Relaxed structures from a DFT study of HI adsorbed on Ru(0001), with a full layer of H in fcc hollows

They can include metastable forms and reference structures, such as a clean host or a free molecule. Learned potentials proposed many of the starting structures, and made any amorphous part.

A slab (H17IRu64), relaxed in rev-vdW-DF2 with the first 32 atoms held:
82
Lattice="10.8452 0 0 -5.4226 9.3922 0 0 0 24.1272" pbc="T T F"
Ru 0 1.565 5.027
Ru 2.711 1.565 5.027
Ru 5.423 1.565 5.027
Ru 8.134 1.565 5.027
Ru -1.356 3.914 5.027
Ru 1.356 3.914 5.027
Ru 4.066 3.914 5.027
Ru 6.779 3.914 5.027
Ru -2.711 6.262 5.027
Ru 0 6.262 5.027
Ru 2.711 6.262 5.027
Ru 5.423 6.262 5.027
Ru -4.066 8.609 5.027
Ru -1.356 8.609 5.027
Ru 1.356 8.609 5.027
Ru 4.066 8.609 5.027
Ru 1.356 0.783 7.164
Ru 4.066 0.783 7.164
Ru 6.779 0.783 7.164
Ru 9.49 0.783 7.164
Ru 0 3.131 7.164
Ru 2.711 3.131 7.164
Ru 5.423 3.131 7.164
Ru 8.134 3.131 7.164
Ru -1.356 5.479 7.164
Ru 1.356 5.479 7.164
Ru 4.066 5.479 7.164
Ru 6.779 5.479 7.164
Ru -2.711 7.827 7.164
Ru 0 7.827 7.164
Ru 2.711 7.827 7.164
Ru 5.423 7.827 7.164
Ru 0.005 1.563 9.281
Ru 2.716 1.562 9.281
Ru 5.428 1.562 9.281
Ru 8.139 1.562 9.28
Ru -1.351 3.911 9.28
Ru 1.361 3.911 9.28
Ru 4.072 3.911 9.28
Ru 6.783 3.911 9.28
Ru -2.706 6.259 9.281
Ru 0.005 6.259 9.281
Ru 2.716 6.259 9.281
Ru 5.428 6.259 9.28
Ru -4.062 8.607 9.28
Ru -1.351 8.607 9.281
Ru 1.361 8.607 9.281
Ru 4.072 8.607 9.28
Ru 1.364 0.778 11.396
Ru 4.073 0.779 11.396
Ru 6.785 0.779 11.396
Ru 9.495 0.778 11.396
Ru 0.007 3.128 11.396
Ru 2.72 3.128 11.394
Ru 5.429 3.127 11.396
Ru 8.139 3.128 11.394
Ru -1.349 5.475 11.396
Ru 1.362 5.475 11.396
Ru 4.074 5.475 11.396
Ru 6.785 5.475 11.396
Ru -2.704 7.823 11.396
Ru 0.007 7.823 11.396
Ru 2.718 7.823 11.396
Ru 5.429 7.821 11.394
H -1.352 2.346 12.433
H 1.37 2.346 12.434
H 4.075 2.343 12.441
H 6.788 2.343 12.441
H -2.702 4.691 12.441
H 0.009 4.692 12.442
H 2.72 4.691 12.441
H 5.432 4.691 12.44
H -4.058 7.04 12.441
H -1.347 7.039 12.44
H 1.365 7.039 12.44
H 4.076 7.04 12.441
H -5.414 9.381 12.434
H -2.702 9.387 12.442
H 0.009 9.388 12.44
H 2.72 9.387 12.442
I -0.023 1.594 15.255
H -0.015 1.59 16.888

A slab (H17IRu64), relaxed in vdW-DF2 with the first 32 atoms held:
82
Lattice="11.1785 0 0 -5.5893 9.6809 0 0 0 24.8688" pbc="T T F"
Ru 0 1.613 5.181
Ru 2.795 1.613 5.181
Ru 5.589 1.613 5.181
Ru 8.384 1.613 5.181
Ru -1.398 4.034 5.181
Ru 1.398 4.034 5.181
Ru 4.191 4.034 5.181
Ru 6.987 4.034 5.181
Ru -2.795 6.455 5.181
Ru 0 6.455 5.181
Ru 2.795 6.455 5.181
Ru 5.589 6.455 5.181
Ru -4.191 8.874 5.181
Ru -1.398 8.874 5.181
Ru 1.398 8.874 5.181
Ru 4.191 8.874 5.181
Ru 1.398 0.807 7.384
Ru 4.191 0.807 7.384
Ru 6.987 0.807 7.384
Ru 9.782 0.807 7.384
Ru 0 3.227 7.384
Ru 2.795 3.227 7.384
Ru 5.589 3.227 7.384
Ru 8.384 3.227 7.384
Ru -1.398 5.647 7.384
Ru 1.398 5.647 7.384
Ru 4.191 5.647 7.384
Ru 6.987 5.647 7.384
Ru -2.795 8.068 7.384
Ru 0 8.068 7.384
Ru 2.795 8.068 7.384
Ru 5.589 8.068 7.384
Ru 0.006 1.611 9.566
Ru 2.8 1.611 9.566
Ru 5.595 1.611 9.566
Ru 8.389 1.611 9.566
Ru -1.392 4.031 9.566
Ru 1.403 4.031 9.566
Ru 4.197 4.031 9.566
Ru 6.992 4.031 9.566
Ru -2.789 6.451 9.566
Ru 0.005 6.451 9.566
Ru 2.8 6.451 9.566
Ru 5.595 6.451 9.566
Ru -4.186 8.871 9.566
Ru -1.392 8.871 9.566
Ru 1.403 8.871 9.566
Ru 4.197 8.871 9.566
Ru 1.405 0.803 11.746
Ru 4.197 0.803 11.747
Ru 6.993 0.803 11.747
Ru 9.786 0.803 11.746
Ru 0.006 3.225 11.746
Ru 2.802 3.225 11.746
Ru 5.595 3.224 11.747
Ru 8.388 3.225 11.746
Ru -1.391 5.644 11.747
Ru 1.403 5.644 11.747
Ru 4.198 5.644 11.747
Ru 6.992 5.644 11.747
Ru -2.789 8.065 11.747
Ru 0.006 8.064 11.747
Ru 2.801 8.065 11.747
Ru 5.595 8.062 11.745
H -1.393 2.418 12.763
H 1.405 2.418 12.763
H 4.197 2.417 12.77
H 6.993 2.417 12.77
H -2.789 4.837 12.769
H 0.006 4.838 12.77
H 2.8 4.837 12.769
H 5.595 4.837 12.769
H -4.186 7.258 12.769
H -1.392 7.257 12.769
H 1.404 7.257 12.769
H 4.198 7.258 12.769
H -5.584 9.676 12.763
H -2.788 9.677 12.771
H 0.006 9.678 12.769
H 2.8 9.677 12.77
I -0.033 1.617 15.784
H -0.028 1.613 17.422
